Relaxed structures from a DFT study of C on O's site in HfZrO4 (P21)

They can include metastable forms and reference structures, such as a clean host or a free molecule. Learned potentials proposed many of the starting structures, and made any amorphous part.

A periodic cell (CHf16O63Zr16, charge +2), relaxed in r2SCAN:
96
Lattice="-0.0046 0 10.5321 10.0993 0 5.2652 -0.0023 10.1551 5.266" pbc="T T T"
O 2.151 0.625 1.916
Zr 1.359 2.552 2.302
Zr 3.879 0.008 2.796
O 5.263 1.283 3.887
O 0.158 6.176 3.861
O 0.415 1.681 4.089
C 0.806 3.048 4.44
O 2.921 0.657 4.591
O 7.905 0.741 4.59
O 2.818 5.759 4.562
Hf 3.944 2.499 5.027
Hf 6.215 0 5.442
O 1.861 3.059 5.49
Hf 1.096 5.138 5.456
O 7.289 3.358 6.047
O 2.173 8.303 5.952
O 4.886 1.302 6.481
O 9.916 1.267 6.508
O 4.828 6.369 6.472
O 4.789 3.812 6.592
O 7.204 0.747 7.193
O 2.189 0.76 7.211
O 2.117 5.724 7.15
O 7.148 5.801 7.196
Zr 6.235 2.583 7.723
Zr 1.175 7.647 7.735
Zr 6.196 7.653 7.738
Zr 1.107 2.524 7.827
Zr 8.872 -0.001 8.02
Zr 8.801 5.07 7.998
Zr 3.883 0.016 8.079
Zr 3.854 5.11 8.051
O 2.892 3.236 8.476
O 2.899 8.304 8.589
O 7.918 8.322 8.611
O 8.066 3.23 8.686
O 5.275 1.278 9.133
O 0.172 6.417 9.142
O 5.216 6.372 9.139
O 0.182 1.251 9.177
O 5.267 3.832 9.266
O 5.245 8.904 9.32
O 0.194 9.07 9.324
O 0.164 3.825 9.396
O 2.857 0.743 9.839
O 7.976 0.7 9.836
O 2.833 5.836 9.802
O 7.876 5.813 9.819
Hf 3.922 2.543 10.314
Hf 3.865 7.633 10.354
Hf 8.873 7.596 10.368
Hf 8.824 2.488 10.548
Hf 6.227 0.004 10.704
Hf 1.155 5.125 10.697
Hf 6.183 5.125 10.705
Hf 1.241 10.149 10.8
O 2.249 3.322 11.114
O 7.242 8.374 11.245
O 7.197 3.346 11.273
O 2.181 8.337 11.256
O 4.859 1.3 11.73
O 4.828 6.384 11.743
O 9.861 6.372 11.748
O 9.901 1.247 11.827
O 4.86 3.852 11.871
O 4.862 8.91 11.933
O 9.905 8.887 11.937
O 9.913 3.836 12.04
O 7.233 0.772 12.427
O 2.14 5.754 12.455
O 7.183 5.812 12.457
Zr 6.204 2.592 12.998
Zr 1.162 7.576 13.025
Zr 6.209 7.635 13.012
Zr 3.862 5.078 13.308
Zr 8.874 5.118 13.374
O 3.126 3.113 13.725
O 7.932 3.252 13.913
O 2.875 8.323 13.871
O 7.946 8.352 13.856
O 5.199 6.355 14.398
O 5.305 3.826 14.581
O 0.178 8.817 14.61
O 5.238 8.894 14.6
O 7.869 5.881 15.114
Hf 3.852 7.609 15.611
Hf 8.935 7.689 15.637
Hf 8.907 2.539 15.669
Hf 6.187 5.121 15.947
Hf 1.167 10.11 15.962
O 7.252 8.385 16.514
O 9.864 6.369 16.992
O 4.858 8.91 17.182
O 9.932 8.883 17.225
O 9.974 3.824 17.27
Zr 8.885 10.142 18.618

A periodic cell (CHf16O63Zr16, charge +4), relaxed in r2SCAN:
96
Lattice="-0.0046 0 10.5321 10.0993 0 5.2652 -0.0023 10.1551 5.266" pbc="T T T"
O 2.147 0.621 1.871
Zr 1.168 2.389 2.106
O 2.555 3.256 3.548
O 5.239 1.281 3.85
O 0.119 6.203 3.893
O 0.548 2.321 4.186
C 1.457 3.351 4.519
O 2.892 0.694 4.56
O 2.827 5.851 4.56
Hf 4.006 2.449 5.138
Hf 6.225 0.013 5.41
Hf 1.137 5.282 5.526
O 2.122 3.127 5.783
O 7.253 3.341 6.005
O 2.189 8.277 5.95
O 9.886 1.205 6.391
O 4.895 1.266 6.49
O 4.832 6.35 6.467
O 4.835 3.789 6.652
O 7.212 0.855 7.101
O 2.207 0.719 7.201
O 2.125 5.787 7.233
O 7.144 5.8 7.178
Zr 6.195 7.632 7.739
Zr 1.12 2.529 7.754
Zr 6.279 2.603 7.755
Zr 1.182 7.674 7.777
Zr 8.787 5.101 8
Zr 3.849 5.087 8.072
Zr 3.879 10.138 8.06
O 2.874 3.219 8.535
O 2.891 8.34 8.62
O 8.074 3.287 8.733
O 7.875 8.385 8.651
O 0.169 1.236 9.088
O 5.284 1.277 9.13
O 5.188 6.365 9.14
O 0.182 6.43 9.176
O 0.157 3.82 9.318
O 5.242 3.823 9.311
O 5.254 8.893 9.317
O 0.144 9.125 9.269
O 7.977 0.662 9.667
O 2.881 0.715 9.83
O 2.831 5.81 9.836
O 7.796 5.906 9.798
Hf 3.911 2.516 10.308
Hf 3.866 7.611 10.347
Hf 8.88 7.605 10.342
Hf 8.678 2.336 10.562
Hf 1.131 5.112 10.681
Hf 6.162 5.119 10.699
Hf 1.28 10.076 10.785
O 2.219 3.273 11.184
O 7.139 3.368 11.242
O 2.182 8.303 11.254
O 7.416 8.58 11.417
O 9.971 1.2 11.718
O 4.877 1.269 11.736
O 4.793 6.359 11.763
O 9.801 6.405 11.805
O 9.902 3.82 11.857
O 4.886 8.882 11.893
O 9.984 8.857 11.871
O 4.75 3.804 11.952
O 7.395 0.964 12.212
O 7.154 5.809 12.434
O 2.104 5.741 12.454
Zr 6.179 2.606 12.977
Zr 1.176 7.556 13.028
Zr 6.146 7.579 13.008
Zr 8.659 9.853 13.082
Zr 3.812 5.129 13.334
Zr 8.874 5.14 13.348
Zr 3.888 10.151 13.336
O 7.88 3.312 13.879
O 7.9 8.182 13.911
O 2.891 8.323 13.864
O 5.199 6.335 14.398
O 5.132 3.803 14.572
O 0.174 8.804 14.563
O 5.268 8.881 14.577
O 7.848 0.788 14.994
O 7.883 5.826 15.125
Hf 8.852 2.542 15.581
Hf 3.878 7.618 15.627
Hf 8.939 7.665 15.666
Hf 6.183 5.09 15.938
Hf 1.193 10.052 15.876
Hf 6.224 10.146 15.944
O 7.285 8.435 16.557
O 9.854 6.342 17.014
O 9.899 3.797 17.213
O 9.944 8.845 17.213
O 4.88 8.904 17.178
Zr 8.902 10.139 18.554

A periodic cell (CHf16O63Zr16, charge -1, atomic moments summing to 0.7 μB), relaxed in r2SCAN:
96
Lattice="-0.0046 0 10.5321 10.0993 0 5.2652 -0.0023 10.1551 5.266" pbc="T T T"
O 2.157 0.65 1.921
Zr 1.175 2.582 2.409
Zr 3.869 0.011 2.804
O 2.987 3.172 3.289
O 0.197 1.284 3.877
O 5.254 1.267 3.866
O 0.19 6.365 3.885
C 0.278 3.81 4.006
O 2.862 0.727 4.58
O 7.905 0.736 4.566
O 2.872 5.81 4.571
Hf 3.872 2.545 5.078
Hf 1.167 0.024 5.434
Hf 6.223 0.006 5.432
Hf 1.169 5.11 5.446
O 2.224 3.282 5.979
O 7.234 3.262 5.953
O 2.188 8.331 5.95
O 4.839 1.265 6.46
O 9.9 1.282 6.462
O 4.854 6.352 6.459
O 4.862 3.818 6.663
O 2.148 0.699 7.196
O 7.201 0.706 7.186
O 2.159 5.803 7.238
O 7.194 5.769 7.188
Zr 6.204 2.546 7.721
Zr 1.183 2.561 7.728
Zr 1.181 7.642 7.738
Zr 6.245 7.607 7.738
Zr 3.857 0.008 8.063
Zr 8.917 0.025 8.07
Zr 8.945 5.015 8.089
Zr 3.863 5.087 8.063
O 2.899 3.239 8.609
O 7.849 3.258 8.632
O 2.891 8.326 8.612
O 7.938 8.346 8.602
O 0.183 1.286 9.133
O 5.224 1.273 9.129
O 0.181 6.369 9.135
O 5.215 6.355 9.122
O 0.208 3.828 9.307
O 5.227 3.82 9.339
O 0.189 8.904 9.337
O 5.244 8.885 9.343
O 2.845 0.741 9.837
O 7.889 0.73 9.824
O 2.85 5.826 9.843
O 7.868 5.87 9.822
Hf 3.877 2.549 10.364
Hf 8.911 2.569 10.363
Hf 3.87 7.621 10.367
Hf 8.918 7.627 10.356
Hf 1.169 0.001 10.705
Hf 6.219 0.002 10.704
Hf 1.157 5.104 10.686
Hf 6.222 5.092 10.692
O 2.202 3.312 11.207
O 7.243 3.308 11.244
O 2.191 8.362 11.229
O 7.246 8.365 11.232
O 4.851 1.277 11.73
O 9.901 1.288 11.736
O 4.854 6.355 11.726
O 9.876 6.373 11.751
O 4.868 3.819 11.924
O 4.862 8.889 11.941
O 9.913 8.903 11.933
O 9.921 3.822 11.969
O 7.207 0.721 12.446
O 2.158 5.792 12.452
O 7.197 5.787 12.459
Zr 6.222 2.559 13.001
Zr 1.173 7.626 12.995
Zr 6.23 7.625 13
Zr 8.917 0.027 13.329
Zr 3.853 5.069 13.331
Zr 8.92 5.099 13.321
O 7.94 3.249 13.871
O 2.889 8.32 13.873
O 7.944 8.323 13.873
O 5.232 6.351 14.388
O 5.264 3.818 14.598
O 0.189 8.898 14.592
O 5.241 8.891 14.601
O 7.905 5.82 15.104
Hf 8.925 2.558 15.61
Hf 3.875 7.611 15.626
Hf 8.925 7.626 15.636
Hf 6.228 5.081 15.972
O 7.244 8.357 16.493
O 9.911 6.37 17.001
O 9.869 3.827 17.099
O 4.866 8.887 17.209
O 9.909 8.903 17.198

A periodic cell (CHf16O63Zr16, charge +1, atomic moments summing to 0.6 μB), relaxed in r2SCAN:
96
Lattice="-0.0046 0 10.5321 10.0993 0 5.2652 -0.0023 10.1551 5.266" pbc="T T T"
O 2.15 0.696 1.924
Zr 1.161 2.526 2.398
O 2.796 3.279 3.365
O 0.204 6.361 3.845
O 0.216 1.242 3.91
O 5.233 1.272 3.853
O 7.891 0.747 4.549
O 2.89 0.716 4.572
O 2.8 5.795 4.558
Hf 3.836 2.539 5.073
Hf 1.107 5.011 5.431
O 2.133 3.239 5.934
O 2.198 8.355 5.96
O 7.273 3.309 6.056
O 4.884 1.313 6.482
O 9.893 1.272 6.467
O 4.82 6.346 6.451
O 4.823 3.801 6.621
O 2.119 5.741 7.143
O 2.209 0.704 7.185
O 7.23 0.76 7.183
O 7.127 5.786 7.167
Zr 6.165 2.523 7.661
Zr 1.178 7.605 7.716
Zr 6.222 7.617 7.735
Zr 1.217 2.529 7.781
Zr 8.949 5.257 7.926
Zr 3.855 5.101 8.04
Zr 8.947 0.018 8.069
Zr 3.862 10.15 8.059
O 2.944 3.25 8.597
O 2.889 8.307 8.589
O 7.942 8.329 8.59
O 8.456 3.276 8.757
O 5.243 1.263 9.133
O 0.169 6.339 9.106
O 5.202 6.356 9.117
O 0.184 1.269 9.161
C 9.73 3.687 9.255
O 0.199 3.799 9.329
O 5.345 3.805 9.264
O 0.204 8.877 9.318
O 5.247 8.894 9.33
O 7.874 0.675 9.809
O 2.852 0.751 9.839
O 2.848 5.811 9.796
O 7.857 5.881 9.762
Hf 3.878 7.622 10.348
Hf 3.904 2.548 10.352
Hf 8.917 7.613 10.358
Hf 8.812 2.336 10.653
Hf 1.175 5.079 10.664
Hf 6.224 5.125 10.68
Hf 1.203 10.139 10.691
Hf 6.233 10.152 10.697
O 2.201 3.262 11.206
O 7.199 3.341 11.246
O 2.21 8.35 11.221
O 7.251 8.377 11.227
O 4.86 1.274 11.742
O 9.875 6.314 11.704
O 4.842 6.37 11.723
O 9.985 1.194 11.829
O 4.818 3.823 11.907
O 4.876 8.911 11.935
O 9.919 8.876 11.933
O 9.907 3.753 12.034
O 7.312 0.843 12.368
O 2.136 5.79 12.425
O 7.201 5.808 12.433
Zr 6.184 2.578 13.006
Zr 1.197 7.645 12.983
Zr 6.225 7.627 12.997
Zr 3.823 5.098 13.32
Zr 8.898 5.086 13.332
Zr 3.869 10.149 13.347
O 7.891 3.275 13.92
O 2.894 8.322 13.87
O 7.938 8.331 13.857
O 5.202 6.339 14.382
O 5.201 3.805 14.58
O 0.192 8.888 14.596
O 5.235 8.871 14.608
O 7.875 5.836 15.098
Hf 8.922 2.552 15.621
Hf 3.844 7.593 15.622
Hf 8.91 7.649 15.596
Hf 6.19 5.088 15.945
Hf 1.172 10.148 15.967
Hf 6.191 10.13 15.973
O 7.247 8.373 16.511
O 9.917 6.391 16.947
O 9.913 3.848 17.133
O 4.866 8.885 17.205
O 9.917 8.879 17.189
Zr 8.927 10.144 18.62

A periodic cell (CHf16O63Zr16, charge +3, atomic moments summing to 0.7 μB), relaxed in r2SCAN:
96
Lattice="-0.0046 0 10.5321 10.0993 0 5.2652 -0.0023 10.1551 5.266" pbc="T T T"
O 2.153 0.644 1.905
Zr 1.358 2.535 2.228
Zr 3.882 0.007 2.798
O 3.051 3.123 3.231
O 5.272 1.283 3.878
O 0.153 6.173 3.872
O 0.534 1.775 4.175
O 2.945 0.643 4.601
O 7.902 0.746 4.573
C 0.926 3.039 4.592
O 2.817 5.767 4.567
Hf 3.977 2.487 5.032
Hf 6.214 0.001 5.433
Hf 1.101 5.189 5.486
O 1.912 3.049 5.581
O 2.182 8.301 5.955
O 7.295 3.362 6.054
O 4.891 1.303 6.485
O 9.922 1.261 6.506
O 4.826 6.368 6.474
O 4.798 3.809 6.592
O 2.187 0.74 7.221
O 7.196 0.776 7.177
O 2.118 5.743 7.17
O 7.14 5.8 7.197
Zr 6.238 2.59 7.718
Zr 6.195 7.649 7.737
Zr 1.184 7.657 7.747
Zr 1.11 2.519 7.837
Zr 8.793 5.083 7.997
Zr 3.886 0.009 8.077
Zr 3.858 5.107 8.055
O 2.898 3.229 8.479
O 2.903 8.314 8.592
O 7.912 8.334 8.614
O 8.112 3.236 8.717
O 5.287 1.276 9.137
O 5.211 6.372 9.143
O 0.183 1.245 9.173
O 0.18 6.424 9.155
O 5.275 3.829 9.264
O 5.254 8.902 9.314
O 0.183 9.097 9.307
O 0.16 3.824 9.389
O 2.871 0.731 9.838
O 7.991 0.68 9.795
O 2.838 5.825 9.808
O 7.858 5.834 9.813
Hf 3.937 2.532 10.305
Hf 3.867 7.632 10.35
Hf 8.872 7.599 10.356
Hf 8.734 2.418 10.557
Hf 1.147 5.132 10.687
Hf 6.171 5.132 10.7
Hf 1.256 10.124 10.803
O 2.235 3.29 11.099
O 7.172 3.345 11.259
O 2.176 8.312 11.253
O 7.282 8.423 11.284
O 4.866 1.294 11.735
O 4.821 6.384 11.748
O 9.918 1.241 11.816
O 9.852 6.383 11.762
O 4.833 3.844 11.877
O 4.863 8.906 11.918
O 9.928 8.873 11.909
O 9.912 3.836 12.006
O 7.285 0.83 12.367
O 2.13 5.733 12.456
O 7.173 5.799 12.451
Zr 6.198 2.599 12.998
Zr 1.169 7.567 13.028
Zr 6.184 7.615 13.007
Zr 8.808 10.047 13.214
Zr 3.85 5.081 13.315
Zr 8.871 5.124 13.375
O 7.928 3.257 13.906
O 2.886 8.313 13.866
O 7.942 8.293 13.858
O 5.197 6.347 14.402
O 5.287 3.822 14.575
O 0.184 8.812 14.596
O 5.25 8.887 14.588
O 7.879 5.865 15.122
Hf 3.859 7.61 15.614
Hf 8.94 7.687 15.647
Hf 8.899 2.534 15.662
Hf 6.187 5.121 15.945
Hf 1.177 10.099 15.945
Hf 6.217 10.148 15.97
O 7.259 8.393 16.519
O 9.858 6.365 17
O 4.867 8.914 17.178
O 9.938 8.875 17.222
O 9.98 3.824 17.278
Zr 8.894 10.14 18.609

A periodic cell (CHf16O63Zr16, charge +6), relaxed in r2SCAN:
96
Lattice="-0.0046 0 10.5321 10.0993 0 5.2652 -0.0023 10.1551 5.266" pbc="T T T"
O 2.213 0.447 1.761
Zr 1.368 2.1 2.473
O 1.967 3.885 3.555
O 0.418 5.584 3.673
O 5.165 1.241 3.934
O 0.008 1.377 3.893
O 2.613 1.169 4.211
O 2.895 5.895 4.587
Hf 1.178 0.009 5.36
Hf 3.913 2.414 5.351
Hf 1.376 5.052 5.654
O 2.163 8.278 5.942
O 2.361 3.364 6.154
O 7.701 3.612 6.302
O 10.02 1.348 6.416
O 4.953 1.217 6.546
O 4.853 6.291 6.462
O 5.098 3.728 6.794
O 2.339 0.83 6.94
O 7.419 0.952 6.91
O 7.2 5.999 7.034
O 2.253 5.863 7.256
Zr 1.152 7.648 7.718
Zr 6.182 7.631 7.734
Zr 1.194 2.431 7.805
Zr 6.337 2.449 7.91
Zr 8.582 4.958 7.938
Zr 8.889 0.012 8.019
Zr 3.933 5.024 8.098
Zr 3.903 10.088 8.074
O 2.792 3.344 8.736
O 2.825 8.409 8.706
O 7.854 8.351 8.669
O 8.019 3.269 8.881
O 0.082 1.062 9.047
O 0.165 6.259 9.025
O 5.147 1.237 9.128
O 5.219 6.334 9.158
O 0.179 8.907 9.289
O 5.211 8.873 9.323
O 5.258 3.775 9.442
O 0.052 3.645 9.485
O 7.651 0.793 9.604
O 2.725 0.78 9.695
O 7.888 5.857 9.704
O 2.831 5.822 9.919
Hf 3.838 2.505 10.372
Hf 3.868 7.594 10.372
Hf 8.789 7.582 10.448
Hf 1.162 4.979 10.562
Hf 8.609 2.239 10.657
Hf 6.208 5.115 10.746
Hf 6.195 10.121 10.684
O 2.223 8.4 11.281
O 7.252 8.464 11.295
O 2.237 3.168 11.361
O 7.266 3.494 11.45
O 9.983 6.332 11.613
O 9.994 1.176 11.72
O 4.853 1.239 11.774
O 4.803 6.335 11.813
O 4.87 8.87 11.918
O 9.867 8.911 11.886
O 9.99 3.729 11.971
O 4.824 3.802 12.057
O 7.435 1.052 12.155
O 7.307 5.978 12.341
O 0.311 4.037 12.556
O 2.024 5.588 12.578
Zr 1.154 7.651 12.91
Zr 6.146 2.541 13.048
Zr 6.232 7.654 13.036
Zr 8.84 5.033 13.305
Zr 3.83 10.097 13.322
C 1.19 4.785 13.365
Zr 3.98 5.152 13.429
O 2.844 8.304 13.861
O 7.897 8.429 13.901
O 7.654 3.412 14.121
O 5.316 6.314 14.421
O 0.159 8.579 14.546
O 5.203 8.86 14.601
O 4.931 3.769 14.701
O 7.733 0.758 14.855
O 7.855 5.919 15.023
Hf 8.747 2.326 15.599
Hf 8.9 7.607 15.601
Hf 3.85 7.594 15.666
Hf 1.141 10.01 15.84
Hf 6.132 10.114 15.941
Hf 6.262 5.063 15.957
O 7.339 8.558 16.597
O 9.959 6.315 16.889
O 9.952 8.865 17.141
O 4.849 8.861 17.196
Zr 8.823 10.025 18.48

A periodic cell (CHf16O63Zr16, charge +5, atomic moments summing to 0.7 μB), relaxed in r2SCAN:
96
Lattice="-0.0046 0 10.5321 10.0993 0 5.2652 -0.0023 10.1551 5.266" pbc="T T T"
O 2.144 0.622 1.855
Zr 1.149 2.386 2.043
O 2.548 3.275 3.516
O 5.236 1.277 3.854
O 0.127 6.138 3.912
O 0.517 2.486 4.152
O 2.837 0.778 4.536
C 1.577 3.251 4.485
O 2.806 5.838 4.564
Hf 4.062 2.424 5.156
Hf 1.129 5.307 5.594
O 2.127 3.2 5.732
O 7.245 3.342 6.003
O 2.188 8.267 5.97
O 9.89 1.202 6.349
O 4.921 1.244 6.488
O 4.823 6.345 6.479
O 4.837 3.779 6.656
O 7.235 0.86 7.085
O 2.243 0.756 7.175
O 2.128 5.809 7.24
O 7.138 5.81 7.176
Zr 6.187 7.635 7.745
Zr 1.113 2.504 7.766
Zr 6.293 2.593 7.762
Zr 1.175 7.697 7.799
Zr 8.77 5.089 7.993
Zr 3.86 5.082 8.084
Zr 3.87 10.144 8.059
O 2.866 3.223 8.516
O 8.065 3.279 8.742
O 2.866 8.382 8.663
O 7.861 8.391 8.667
O 0.162 1.212 9.059
O 5.28 1.273 9.126
O 5.189 6.367 9.149
O 0.178 6.433 9.185
O 0.153 3.811 9.307
O 5.238 3.822 9.313
O 5.243 8.896 9.318
O 0.139 9.129 9.285
O 7.964 0.668 9.655
O 2.872 0.718 9.819
O 2.829 5.816 9.832
O 7.793 5.906 9.794
Hf 3.913 2.51 10.3
Hf 8.868 7.595 10.346
Hf 3.877 7.605 10.354
Hf 8.648 2.328 10.589
Hf 1.125 5.114 10.671
Hf 6.162 5.122 10.7
Hf 6.245 10.149 10.673
Hf 1.304 10.03 10.801
O 2.208 3.268 11.157
O 7.128 3.382 11.25
O 2.203 8.287 11.292
O 7.424 8.575 11.432
O 10.002 1.197 11.672
O 4.883 1.268 11.736
O 9.924 3.83 11.831
O 4.795 6.356 11.774
O 9.814 6.417 11.82
O 4.893 8.874 11.9
O 9.985 8.862 11.882
O 4.735 3.803 11.954
O 7.425 1.001 12.183
O 7.159 5.818 12.432
O 2.105 5.717 12.453
Zr 6.17 2.61 12.974
Zr 6.149 7.579 13.019
Zr 1.178 7.52 13.053
Zr 8.655 9.846 13.091
Zr 3.828 5.146 13.328
Zr 3.891 10.14 13.342
Zr 8.862 5.143 13.363
O 7.875 3.321 13.87
O 7.898 8.182 13.93
O 2.882 8.325 13.884
O 5.198 6.337 14.411
O 5.128 3.801 14.571
O 0.167 8.769 14.57
O 5.266 8.877 14.587
O 7.84 0.788 14.969
O 7.882 5.825 15.13
Hf 8.83 2.539 15.565
Hf 3.872 7.612 15.638
Hf 8.935 7.659 15.683
Hf 6.178 5.09 15.945
Hf 1.195 10.025 15.864
Hf 6.221 10.144 15.942
O 7.296 8.458 16.582
O 9.853 6.335 17.027
O 9.88 3.793 17.189
O 9.962 8.829 17.229
O 4.872 8.903 17.185
Zr 8.891 10.12 18.535

A periodic cell (CHf16O63Zr16, charge +6), relaxed in r2SCAN:
96
Lattice="-0.0046 0 10.5321 10.0993 0 5.2652 -0.0023 10.1551 5.266" pbc="T T T"
O 2.35 0.843 1.692
Zr 1.409 2.553 2.204
O 2.915 3.381 3.341
O 4.9 1.249 3.688
O 0.107 5.974 3.849
O 0.436 3.058 4.229
O 1.99 1.333 4.345
Hf 4.01 2.596 4.974
C 1.221 2.234 5.05
Hf 6.188 0.006 5.344
Hf 1.141 5.092 5.454
O 0.328 1.487 5.838
O 2.069 3.059 5.822
O 7.41 3.561 6.099
O 4.87 1.264 6.301
O 2.458 8.512 6.274
O 10.008 1.199 6.362
O 4.856 6.333 6.452
O 4.835 3.797 6.566
O 7.328 1.021 6.877
O 2.252 0.652 7.034
O 7.261 5.997 7.02
O 2.199 5.798 7.076
Zr 6.24 2.594 7.663
Zr 1.224 7.589 7.825
Zr 6.238 7.594 7.774
Zr 3.895 10.007 7.761
Zr 1.213 2.426 7.888
Zr 8.764 5.027 7.886
Zr 3.861 5.077 8.022
O 2.893 3.285 8.52
O 7.919 3.354 8.762
O 7.738 8.466 8.877
O 0.055 1.087 8.962
O 5.267 1.253 8.969
O 2.619 8.817 9.017
O 0.126 6.341 9.109
O 5.163 6.356 9.097
O 5.253 3.82 9.292
O 5.17 8.88 9.269
O 0.031 8.961 9.333
O 0.185 3.71 9.408
O 8.003 0.823 9.513
O 2.75 0.892 9.674
O 7.742 5.947 9.656
O 2.73 6.008 9.657
Hf 3.976 2.493 10.308
Hf 3.915 7.582 10.354
Hf 8.619 2.462 10.509
Hf 8.815 7.488 10.466
Hf 1.147 5.112 10.658
Hf 6.193 5.114 10.665
Hf 1.392 9.708 10.698
O 2.334 3.392 11.145
O 7.293 3.582 11.414
O 2.335 8.15 11.479
O 7.509 8.732 11.506
O 5.134 1.194 11.553
O 4.86 6.327 11.703
O 9.973 6.333 11.72
O 4.892 3.745 11.928
O 4.935 8.867 11.908
O 7.755 1.156 12.046
O 9.978 3.765 12.015
O 10.075 8.806 11.992
O -0.003 8.952 12.016
O 7.375 6.105 12.25
O 2.148 5.726 12.408
Zr 6.299 2.512 13.003
Zr 6.177 7.595 13.034
Zr 8.673 9.929 13.003
Zr 3.854 5.065 13.242
Zr 1.195 7.447 13.16
Zr 8.887 5.068 13.284
Zr 3.847 10.14 13.298
O 7.88 3.413 13.965
O 2.716 8.488 14.082
O 7.652 8.527 14.12
O 5.161 6.335 14.353
O 5.337 3.787 14.559
O 5.16 8.879 14.608
O 0.096 8.645 14.699
O 7.584 0.977 14.766
O 2.718 5.933 15.017
O 7.791 6.011 14.964
Hf 8.844 2.497 15.624
Hf 3.851 7.586 15.626
Hf 8.888 7.631 15.653
Hf 6.396 10.08 15.751
Hf 6.223 5.14 15.895
Hf 1.213 10.035 15.869
O 7.529 8.679 16.799
O 9.891 6.381 16.974
O 5.038 8.834 17.134
O 10.01 3.794 17.266
Zr 8.764 9.95 18.552

A periodic cell (CHf16O63Zr16, charge +3, atomic moments summing to 0.7 μB), relaxed in r2SCAN:
96
Lattice="-0.0046 0 10.5321 10.0993 0 5.2652 -0.0023 10.1551 5.266" pbc="T T T"
O 2.098 0.665 2.275
Zr 1.194 2.8 2.354
O 2.908 3.28 3.358
C 1.606 0.926 3.559
O 5.185 1.266 3.883
O 0.148 6.282 3.885
O 0.176 3.701 4.05
O 2.671 0.808 4.457
O 2.81 5.858 4.549
O 7.89 0.736 4.585
Hf 3.907 2.629 5.123
Hf 1.165 5.059 5.443
Hf 6.203 0.017 5.457
O 2.209 3.301 5.979
O 7.223 3.258 5.962
O 2.266 8.456 6.035
O 4.795 1.281 6.454
O 4.857 6.352 6.467
O 9.949 1.305 6.561
O 4.854 3.828 6.643
O 2.171 0.678 7.211
O 7.149 0.706 7.205
O 2.158 5.817 7.164
O 7.207 5.783 7.165
Zr 1.185 2.533 7.723
Zr 6.215 2.574 7.724
Zr 1.209 7.617 7.744
Zr 6.28 7.571 7.738
Zr 4.063 10.059 8.009
Zr 3.874 0.004 8.106
Zr 3.853 5.086 8.055
Zr 8.873 5.078 8.065
O 2.902 3.225 8.596
O 7.923 3.246 8.627
O 7.944 8.322 8.63
O 2.888 8.381 8.655
O 0.159 1.248 9.124
O 0.173 6.363 9.119
O 5.215 6.356 9.134
O 5.259 1.275 9.151
O 0.194 3.806 9.302
O 5.243 3.824 9.312
O 5.264 8.893 9.317
O 0.107 8.917 9.377
O 8.067 0.762 9.777
O 2.83 5.839 9.807
O 7.857 5.82 9.821
O 2.827 0.742 9.934
Hf 3.894 2.545 10.348
Hf 8.834 2.603 10.438
Hf 3.873 7.6 10.354
Hf 8.893 7.584 10.392
Hf 1.131 5.125 10.637
Hf 6.292 0.01 10.671
Hf 6.178 5.099 10.704
Hf 1.127 9.97 10.876
O 2.192 3.29 11.187
O 7.209 3.309 11.254
O 2.188 8.264 11.286
O 7.257 8.4 11.265
O 9.944 1.265 11.632
O 4.854 1.245 11.736
O 9.903 6.341 11.738
O 4.814 6.351 11.741
O 4.843 3.8 11.924
O 9.896 3.802 11.928
O 4.836 8.898 11.927
O 9.941 8.867 11.952
O 7.227 0.753 12.422
O 7.187 5.803 12.439
O 2.088 5.673 12.473
Zr 6.203 2.563 13.02
Zr 6.177 7.61 12.995
Zr 1.186 7.535 13.081
Zr 8.795 10.034 13.25
Zr 3.855 5.091 13.329
Zr 8.896 5.092 13.316
O 7.924 3.248 13.876
O 2.884 8.329 13.898
O 7.89 8.309 13.872
O 5.215 6.351 14.403
O 5.248 3.826 14.585
O 5.244 8.895 14.612
O 0.188 8.854 14.659
O 7.894 5.817 15.088
Hf 8.906 2.548 15.615
Hf 3.87 7.612 15.634
Hf 8.905 7.584 15.644
Hf 6.217 5.087 15.95
Hf 1.113 10.127 15.952
O 7.297 8.402 16.511
O 9.897 6.369 17
O 9.831 3.875 17.121
O 4.963 8.869 17.185
O 9.93 8.854 17.304
Zr 8.874 10.147 18.621
